Relaxed crystal structures

ZnInAlS4 (R3m), relaxed in r2SCAN+rVV10:
{"group": "R3m", "cell": {"a": 3.791, "c": 35.296}, "sites": [["Zn", "3a", 0, 0, 0.3941], ["In", "3a", 0, 0, 0.1693], ["Al", "3a", 0, 0, 0.9433], ["S", "3a", 0, 0, 0.0436], ["S", "3a", 0, 0, 0.2975], ["S", "3a", 0, 0, 0.4659], ["S", "3a", 0, 0, 0.88]]}
